Relaxed structures: Fm-3m ScSb(100) on Fm-3m Pd(100)

4 cells of ScSb(100) on 9 of Pd(100), with [01-1] along [011]; the film is strained by −0.4% and −0.4% in the plane and +0.4% along its normal. The learned potential PET-MAD placed the film on the substrate, for up to three pairs of terminations. DFT then relaxed up to 6 Å on each side of the interface, with the rest of the substrate held and the rest of the film rigid, and the same atoms of each slab alone.

The interface (54 Pd, 16 Sb and 16 Sc atoms), relaxed in r2SCAN+rVV10:
86
Lattice="8.2673 0 0 0 8.2673 0 0 0 34.56" pbc="T T F"
Pd 1.38 1.379 6.833
Pd 4.136 1.379 6.833
Pd 6.891 1.379 6.833
Pd 1.38 4.134 6.833
Pd 4.136 4.134 6.833
Pd 6.891 4.134 6.833
Pd 1.38 6.89 6.833
Pd 4.136 6.89 6.833
Pd 6.891 6.89 6.833
Pd 0.001 0 8.753
Pd 2.757 0 8.753
Pd 5.512 0 8.753
Pd 0.001 2.756 8.753
Pd 2.757 2.756 8.753
Pd 5.512 2.756 8.753
Pd 0.001 5.512 8.753
Pd 2.757 5.512 8.753
Pd 5.512 5.512 8.753
Pd 1.379 1.379 10.685
Pd 4.135 1.379 10.685
Pd 6.891 1.379 10.685
Pd 1.379 4.135 10.685
Pd 4.135 4.135 10.685
Pd 6.891 4.135 10.685
Pd 1.379 6.89 10.685
Pd 4.135 6.89 10.685
Pd 6.891 6.89 10.685
Pd 0.003 0.003 12.608
Pd 2.756 0.001 12.617
Pd 5.511 0.003 12.607
Pd 0.003 2.757 12.617
Pd 2.757 2.757 12.643
Pd 5.513 2.757 12.617
Pd 0.003 5.511 12.608
Pd 2.756 5.512 12.617
Pd 5.511 5.51 12.607
Pd 6.889 6.89 14.502
Pd 1.363 1.363 14.57
Pd 4.151 1.361 14.566
Pd 6.892 1.403 14.586
Pd 6.893 4.11 14.586
Pd 1.364 4.151 14.571
Pd 4.152 4.151 14.567
Pd 1.402 6.891 14.586
Pd 4.109 6.889 14.586
Pd 2.765 2.755 16.427
Pd 5.516 5.516 16.518
Pd 8.261 5.521 16.52
Pd 5.514 8.262 16.518
Pd 8.259 8.264 16.52
Pd 2.752 0.057 16.637
Pd 0.063 2.759 16.644
Pd 5.46 2.755 16.631
Pd 2.755 5.454 16.638
Sb 6.874 6.891 18.533
Sb 6.879 2.756 18.834
Sb 2.744 6.89 18.834
Sc 0.711 0.722 18.868
Sc 4.77 0.732 18.861
Sb 2.734 2.757 18.936
Sc 0.71 4.791 18.869
Sc 4.77 4.782 18.861
Sc 6.875 6.89 21.64
Sc 6.874 2.756 21.737
Sc 2.742 6.89 21.737
Sb 0.667 0.683 21.804
Sb 4.815 0.683 21.801
Sc 2.742 2.757 21.794
Sb 0.667 4.831 21.805
Sb 4.815 4.83 21.801
Sc 0.676 0.689 24.747
Sc 4.809 0.689 24.747
Sb 2.741 2.756 24.654
Sb 6.875 2.756 24.654
Sc 0.676 4.823 24.747
Sc 4.809 4.823 24.747
Sb 2.741 6.89 24.654
Sb 6.875 6.89 24.654
Sc 2.739 2.762 27.486
Sc 6.872 2.762 27.486
Sc 2.739 6.896 27.486
Sc 6.872 6.896 27.486
Sb 0.674 0.692 27.792
Sb 4.808 0.692 27.792
Sb 0.674 4.825 27.792
Sb 4.808 4.825 27.792

The strained slab of Fm-3m ScSb(100) alone (16 Sb and 16 Sc atoms), relaxed in r2SCAN+rVV10:
32
Lattice="8.2673 0 0 0 8.2673 0 0 0 22.4" pbc="T T F"
Sb 2.741 2.756 6.659
Sb 6.874 2.756 6.659
Sb 2.741 6.889 6.659
Sb 6.874 6.889 6.659
Sc 0.674 0.689 6.932
Sc 4.807 0.689 6.932
Sc 0.674 4.823 6.932
Sc 4.807 4.823 6.932
Sc 2.741 2.753 9.663
Sc 6.874 2.753 9.663
Sc 2.741 6.887 9.663
Sc 6.874 6.887 9.663
Sb 0.674 0.686 9.788
Sb 4.808 0.686 9.788
Sb 0.674 4.82 9.788
Sb 4.808 4.82 9.788
Sb 2.741 2.749 12.627
Sb 6.874 2.749 12.627
Sb 2.741 6.883 12.627
Sb 6.874 6.883 12.627
Sc 0.675 0.682 12.72
Sc 4.809 0.682 12.72
Sc 0.675 4.815 12.72
Sc 4.809 4.815 12.72
Sc 2.738 2.755 15.459
Sc 6.872 2.755 15.459
Sc 2.738 6.888 15.459
Sc 6.872 6.888 15.459
Sb 0.673 0.684 15.765
Sb 4.807 0.684 15.765
Sb 0.673 4.818 15.765
Sb 4.807 4.818 15.765
